Relaxed structures from a DFT study of a free-standing (010) film of 6 cation layers cut from monoclinic (P21/c) Hf0.5Zr0.5O2; Hf and Zr in alternate planes, with 1 H2O taken up on each face per 27 Å² cell

They can include metastable forms, forms that only their symmetry keeps from distorting, and reference structures, such as a clean host or a free molecule. Many lattices were held, and may come from another functional. Learned potentials proposed many of the starting structures, and made any amorphous part.

A film (4 H, 6 Hf, 26 O and 6 Zr atoms), relaxed in r2SCAN+rVV10:
42
Lattice="5.1073 0 0 0.8419 5.2008 0 0 0 30.9" pbc="T T F"
H 3.069 2.887 7.012
O 3.265 2.402 7.82
H 1.467 4.068 7.93
O 2.999 5.026 8.042
O 0.761 3.406 8.102
Zr 1.677 1.526 8.946
Hf 4.148 3.775 9.235
O 4.931 1.702 9.774
O 2.703 2.743 10.41
O 2.319 0.149 10.481
O 5.447 4.33 10.813
Zr 3.907 1.104 11.473
Hf 2.067 4.134 11.918
O 0.532 0.849 12.506
O 3.226 2.53 12.935
O 3.659 5.108 13.083
O 0.926 3.462 13.472
Zr 1.674 1.522 14.093
Hf 4.295 3.695 14.522
O 4.998 1.747 15.098
O 2.304 0.095 15.589
O 2.722 2.718 15.639
O 5.446 4.335 16.088
Zr 3.879 1.096 16.695
Hf 2.102 4.122 17.122
O 0.534 0.853 17.709
O 3.245 2.528 18.143
O 3.649 5.106 18.297
O 0.934 3.465 18.685
Zr 1.641 1.534 19.296
Hf 4.331 3.7 19.745
O 5.002 1.733 20.384
O 2.73 2.777 20.73
O 2.289 0.145 20.821
O 5.362 4.26 21.435
Zr 3.724 1.205 22.023
Hf 2.115 4.14 22.224
O 0.367 0.732 23.111
O 2.669 2.498 23.193
O 3.621 5.035 23.419
H 1.042 1.311 23.508
H 4.143 4.38 23.888

A film (4 H, 6 Hf, 26 O and 6 Zr atoms), relaxed in r2SCAN+rVV10:
42
Lattice="5.1073 0 0 0.8419 5.2008 0 0 0 30.6" pbc="T T F"
H 3.734 1.83 7.024
H 1.445 3.948 7.386
O 3.214 2.492 7.486
O 3.166 5.126 7.714
O 0.775 3.377 7.793
Zr 1.706 1.539 8.66
Hf 4.161 3.797 8.909
O 4.931 1.689 9.445
O 2.717 2.763 10.098
O 2.318 0.15 10.182
O 5.454 4.328 10.499
Zr 3.92 1.108 11.157
Hf 2.075 4.138 11.61
O 0.537 0.854 12.195
O 3.233 2.532 12.621
O 3.666 5.112 12.774
O 0.933 3.466 13.164
Zr 1.682 1.525 13.783
Hf 4.302 3.699 14.211
O 5.005 1.749 14.787
O 2.31 0.099 15.279
O 2.728 2.721 15.328
O 5.452 4.337 15.779
Zr 3.885 1.099 16.384
Hf 2.109 4.125 16.811
O 0.541 0.856 17.398
O 3.251 2.531 17.832
O 3.655 5.109 17.987
O 0.941 3.468 18.375
Zr 1.647 1.537 18.985
Hf 4.337 3.702 19.434
O 5.008 1.735 20.072
O 2.737 2.779 20.419
O 2.295 0.147 20.51
O 5.368 4.261 21.125
Zr 3.73 1.207 21.713
Hf 2.121 4.142 21.913
O 0.374 0.734 22.8
O 2.676 2.5 22.882
O 3.627 5.037 23.108
H 1.049 1.314 23.197
H 4.149 4.381 23.576

A film (4 H, 6 Hf, 26 O and 6 Zr atoms), relaxed in r2SCAN+rVV10:
42
Lattice="5.1073 0 0 0.8419 5.2008 0 0 0 31.3" pbc="T T F"
H 3.058 2.894 7.02
O 3.255 2.407 7.826
H 1.46 4.075 7.939
O 2.991 5.031 8.046
O 0.755 3.412 8.112
Zr 1.669 1.53 8.952
Hf 4.139 3.779 9.24
O 4.922 1.705 9.778
O 2.695 2.747 10.417
O 2.311 0.153 10.486
O 5.438 4.334 10.82
Zr 3.899 1.109 11.478
Hf 2.058 4.139 11.923
O 0.526 0.856 12.51
O 3.219 2.535 12.941
O 3.652 5.113 13.085
O 0.919 3.469 13.479
Zr 1.667 1.527 14.099
Hf 4.284 3.7 14.524
O 4.991 1.753 15.101
O 2.296 0.1 15.589
O 2.715 2.722 15.647
O 5.436 4.342 16.09
Zr 3.876 1.097 16.697
Hf 2.084 4.129 17.126
O 0.53 0.856 17.716
O 3.233 2.528 18.151
O 3.642 5.109 18.289
O 0.93 3.46 18.688
Zr 1.65 1.537 19.313
Hf 4.286 3.682 19.718
O 4.996 1.726 20.349
O 2.277 0.114 20.814
O 2.75 2.76 20.805
O 5.378 4.301 21.333
Zr 3.84 1.112 22.006
Hf 2.06 4.216 22.24
O 0.377 0.755 23.032
H 1.626 1.823 23.347
O 2.426 2.42 23.282
O 3.722 4.876 23.361
H 3.647 5.141 24.28
